Relaxed surfaces of In9Ni13 (P-3m1)

Miller indices refer to the conventional cell with roughly a = 8.4 Å, c = 5.2 Å. A slab's termination, or an adsorbate's site, needn't be the most stable one. Unless it was free, the lattice is the bulk crystal's, which may come from another functional.

A (11-20) slab (18 In and 26 Ni atoms), relaxed in RPBE with the first 22 atoms held:
44
Lattice="5.3345 0 0 0 14.9001 0 0 0 21.1156" pbc="T T F"
Ni 0 0 9.644
Ni 2.667 0 9.644
In 4.032 2.483 9.644
In 1.373 4.593 9.644
Ni 4.009 5.051 9.644
In 0 7.45 9.644
Ni 2.667 7.45 9.644
Ni 1.326 9.849 9.644
In 3.962 10.307 9.644
In 1.302 12.417 9.644
In 1.373 1.429 11.471
In 3.962 13.471 11.471
Ni 1.326 6.251 11.722
Ni 4.009 8.649 11.722
Ni 0 3.725 11.795
Ni 2.667 3.725 11.795
Ni 0 11.175 11.795
Ni 2.667 11.175 11.795
Ni 4.009 1.199 11.868
Ni 1.326 13.701 11.868
In 3.962 6.021 12.119
In 1.373 8.879 12.119
In 3.673 6.153 7.123
In 1.661 8.747 7.123
In 1.077 1.523 7.447
In 4.257 13.377 7.447
Ni 1.008 6.124 7.531
Ni 4.327 8.776 7.531
Ni 3.689 1.046 7.604
Ni 2.62 3.731 7.575
Ni 5.166 3.843 7.601
Ni 0.169 11.057 7.601
Ni 2.714 11.169 7.575
Ni 1.646 13.854 7.604
Ni 2.667 0 13.674
Ni 1.166 2.447 13.816
Ni 0 7.45 13.78
Ni 2.667 7.45 13.818
Ni 4.169 12.453 13.816
In 3.81 2.737 14.068
In 1.28 5.041 14.092
In 4.054 9.86 14.092
In 1.525 12.163 14.068
In 0 0 14.243

A (11-20) slab (18 In and 26 Ni atoms), relaxed in RPBE with the first 22 atoms held:
44
Lattice="5.3345 0 0 0 14.9001 0 0 0 21.1156" pbc="T T F"
In 3.673 6.153 5.873
In 1.661 8.747 5.873
In 1.077 1.523 6.197
In 4.257 13.377 6.197
Ni 2.62 3.731 6.325
Ni 1.008 6.124 6.281
Ni 4.327 8.776 6.281
Ni 2.714 11.169 6.325
Ni 3.689 1.046 6.354
Ni 5.166 3.843 6.351
Ni 0.169 11.057 6.351
Ni 1.646 13.854 6.354
Ni 0 0 8.394
Ni 2.667 0 8.394
In 4.032 2.483 8.394
In 1.373 4.593 8.394
Ni 4.009 5.051 8.394
In 0 7.45 8.394
Ni 2.667 7.45 8.394
Ni 1.326 9.849 8.394
In 3.962 10.307 8.394
In 1.302 12.417 8.394
In 1.426 1.376 10.207
In 3.909 13.524 10.207
Ni 1.306 6.247 10.528
Ni 4.029 8.653 10.528
Ni 4.125 1.235 10.614
Ni 2.633 3.701 10.575
Ni 5.296 3.682 10.579
Ni 0.039 11.218 10.579
Ni 2.702 11.199 10.575
Ni 1.209 13.665 10.614
In 3.94 5.957 10.834
In 1.394 8.943 10.834
Ni 2.667 0 12.399
Ni 1.095 2.434 12.537
Ni 0 7.45 12.468
Ni 2.667 7.45 12.511
Ni 4.24 12.466 12.537
In 3.732 2.69 12.846
In 1.602 12.21 12.846
In 1.246 5.027 12.865
In 4.088 9.873 12.865
In 0 0 13.005

A (11-20) slab (18 In and 26 Ni atoms), relaxed in RPBE with the first 22 atoms held:
44
Lattice="5.3345 0 0 0 14.9001 0 0 0 21.1156" pbc="T T F"
In 0 0 5.623
In 3.81 2.737 5.797
In 1.28 5.041 5.773
In 4.054 9.86 5.773
In 1.525 12.163 5.797
Ni 1.166 2.447 6.05
Ni 2.667 7.45 6.048
Ni 4.169 12.453 6.05
Ni 0 7.45 6.085
Ni 2.667 0 6.191
In 3.962 6.021 7.747
In 1.373 8.879 7.747
Ni 4.009 1.199 7.997
Ni 1.326 13.701 7.997
Ni 0 3.725 8.071
Ni 2.667 3.725 8.071
Ni 1.326 6.251 8.144
Ni 4.009 8.649 8.144
Ni 0 11.175 8.071
Ni 2.667 11.175 8.071
In 1.373 1.429 8.394
In 3.962 13.471 8.394
Ni 2.667 7.45 10.141
In 3.999 2.517 10.168
In 1.362 4.607 10.189
In 3.973 10.293 10.189
In 1.335 12.383 10.168
Ni 0 0 10.324
Ni 2.667 0 10.335
Ni 4.01 5.1 10.254
In 0 7.45 10.276
Ni 1.324 9.8 10.254
Ni 5.184 3.784 12.246
Ni 0.15 11.116 12.246
Ni 3.873 1.183 12.28
Ni 2.64 3.757 12.269
Ni 2.695 11.143 12.269
Ni 1.462 13.717 12.28
In 1.222 1.494 12.376
Ni 1.04 6.069 12.355
Ni 4.294 8.831 12.355
In 4.113 13.406 12.376
In 3.703 6.166 12.77
In 1.631 8.734 12.77

A (11-20) slab with H added as an adsorbate (1 H, 36 In and 52 Ni atoms), relaxed in RPBE with the first 44 atoms held:
89
Lattice="10.6689 0 0 0 14.9001 0 0 0 21.1156" pbc="T T F"
In 0 0 5.623
In 5.334 0 5.623
In 3.81 2.737 5.797
In 9.144 2.737 5.797
In 1.28 5.041 5.773
In 6.615 5.041 5.773
In 4.054 9.86 5.773
In 9.389 9.86 5.773
In 1.525 12.163 5.797
In 6.859 12.163 5.797
Ni 1.166 2.447 6.05
Ni 6.5 2.447 6.05
Ni 2.667 7.45 6.048
Ni 8.002 7.45 6.048
Ni 4.169 12.453 6.05
Ni 9.503 12.453 6.05
Ni 0 7.45 6.085
Ni 5.334 7.45 6.085
Ni 2.667 0 6.191
Ni 8.002 0 6.191
In 3.962 6.021 7.747
In 9.296 6.021 7.747
In 1.373 8.879 7.747
In 6.707 8.879 7.747
Ni 4.009 1.199 7.997
Ni 9.343 1.199 7.997
Ni 1.326 13.701 7.997
Ni 6.66 13.701 7.997
Ni 0 3.725 8.071
Ni 2.667 3.725 8.071
Ni 5.334 3.725 8.071
Ni 8.002 3.725 8.071
Ni 1.326 6.251 8.144
Ni 6.66 6.251 8.144
Ni 4.009 8.649 8.144
Ni 9.343 8.649 8.144
Ni 0 11.175 8.071
Ni 2.667 11.175 8.071
Ni 5.334 11.175 8.071
Ni 8.002 11.175 8.071
In 1.373 1.429 8.394
In 6.707 1.429 8.394
In 3.962 13.471 8.394
In 9.296 13.471 8.394
Ni 2.659 7.442 10.123
Ni 7.994 7.446 10.13
In 1.336 12.369 10.146
In 3.995 2.519 10.159
In 9.338 2.517 10.16
In 1.366 4.607 10.188
In 6.699 4.611 10.19
Ni 1.321 9.784 10.22
Ni 6.666 9.8 10.239
In 3.959 10.305 10.205
In 9.325 10.31 10.201
In 6.671 12.382 10.163
Ni 5.338 0.011 10.312
Ni 8.004 0.01 10.331
Ni 4.017 5.101 10.262
Ni 9.352 5.098 10.269
In 5.325 7.46 10.28
In 10.66 7.45 10.28
Ni 0.008 14.878 10.33
Ni 2.664 14.88 10.364
Ni 10.529 3.75 12.243
Ni 5.179 3.775 12.243
Ni 5.487 11.121 12.239
Ni 3.899 1.219 12.285
Ni 9.219 1.211 12.283
In 1.239 1.438 12.35
Ni 2.637 3.734 12.268
Ni 7.988 3.758 12.265
Ni 6.36 6.072 12.35
Ni 8.023 11.148 12.258
Ni 0.166 11.159 12.307
Ni 1.452 13.582 12.326
Ni 6.788 13.723 12.269
In 6.572 1.499 12.371
Ni 1.026 6.055 12.35
Ni 4.282 8.85 12.366
Ni 9.632 8.855 12.355
Ni 2.73 11.162 12.35
In 4.133 13.429 12.35
In 9.415 13.421 12.352
In 3.688 6.166 12.767
In 9.026 6.18 12.772
In 1.628 8.738 12.757
In 6.965 8.738 12.755
H 1.431 12.037 13.09

A (11-20) slab with H added as an adsorbate (1 H, 36 In and 52 Ni atoms), relaxed in RPBE with the first 44 atoms held:
89
Lattice="10.6689 0 0 0 14.9001 0 0 0 21.1156" pbc="T T F"
In 3.673 6.153 5.873
In 9.008 6.153 5.873
In 1.661 8.747 5.873
In 6.995 8.747 5.873
In 1.077 1.523 6.197
In 6.412 1.523 6.197
In 4.257 13.377 6.197
In 9.592 13.377 6.197
Ni 2.62 3.731 6.325
Ni 7.954 3.731 6.325
Ni 1.008 6.124 6.281
Ni 6.342 6.124 6.281
Ni 4.327 8.776 6.281
Ni 9.661 8.776 6.281
Ni 2.714 11.169 6.325
Ni 8.049 11.169 6.325
Ni 3.689 1.046 6.354
Ni 9.023 1.046 6.354
Ni 5.166 3.843 6.351
Ni 10.5 3.843 6.351
Ni 0.169 11.057 6.351
Ni 5.503 11.057 6.351
Ni 1.646 13.854 6.354
Ni 6.98 13.854 6.354
Ni 0 0 8.394
Ni 2.667 0 8.394
Ni 5.334 0 8.394
Ni 8.002 0 8.394
In 4.032 2.483 8.394
In 9.367 2.483 8.394
In 1.373 4.593 8.394
In 6.707 4.593 8.394
Ni 4.009 5.051 8.394
Ni 9.343 5.051 8.394
In 0 7.45 8.394
Ni 2.667 7.45 8.394
In 5.334 7.45 8.394
Ni 8.002 7.45 8.394
Ni 1.326 9.849 8.394
Ni 6.66 9.849 8.394
In 3.962 10.307 8.394
In 9.296 10.307 8.394
In 1.302 12.417 8.394
In 6.637 12.417 8.394
In 1.429 1.376 10.208
In 6.759 1.376 10.209
In 3.895 13.514 10.203
In 9.23 13.513 10.209
Ni 1.278 6.237 10.54
Ni 6.602 6.248 10.542
Ni 4.013 8.672 10.473
Ni 9.34 8.659 10.515
Ni 4.129 1.22 10.606
Ni 9.466 1.224 10.612
Ni 2.621 3.705 10.579
Ni 5.282 3.691 10.582
Ni 7.955 3.698 10.574
Ni 10.618 3.685 10.574
Ni 0.04 11.204 10.58
Ni 2.681 11.189 10.566
Ni 5.379 11.226 10.572
Ni 8.029 11.18 10.573
Ni 1.194 13.664 10.614
Ni 6.524 13.666 10.615
In 3.911 5.975 10.815
In 9.245 5.959 10.825
In 1.399 8.916 10.856
In 6.689 8.926 10.862
Ni 7.998 0.008 12.398
Ni 2.668 14.894 12.4
Ni 1.077 2.434 12.533
Ni 6.419 2.438 12.537
Ni 5.259 7.409 12.55
Ni 7.986 7.445 12.507
Ni 10.635 7.446 12.458
Ni 4.256 12.501 12.544
Ni 9.595 12.459 12.535
Ni 2.654 7.378 12.59
In 3.717 2.679 12.835
In 9.055 2.692 12.84
In 4.095 9.916 12.791
In 1.614 12.224 12.847
In 6.959 12.232 12.843
In 1.216 5.019 12.877
In 6.559 5.027 12.873
In 9.409 9.868 12.856
In 5.337 0.013 13.016
In 10.664 0.001 13.005
H 3.976 7.052 13.499
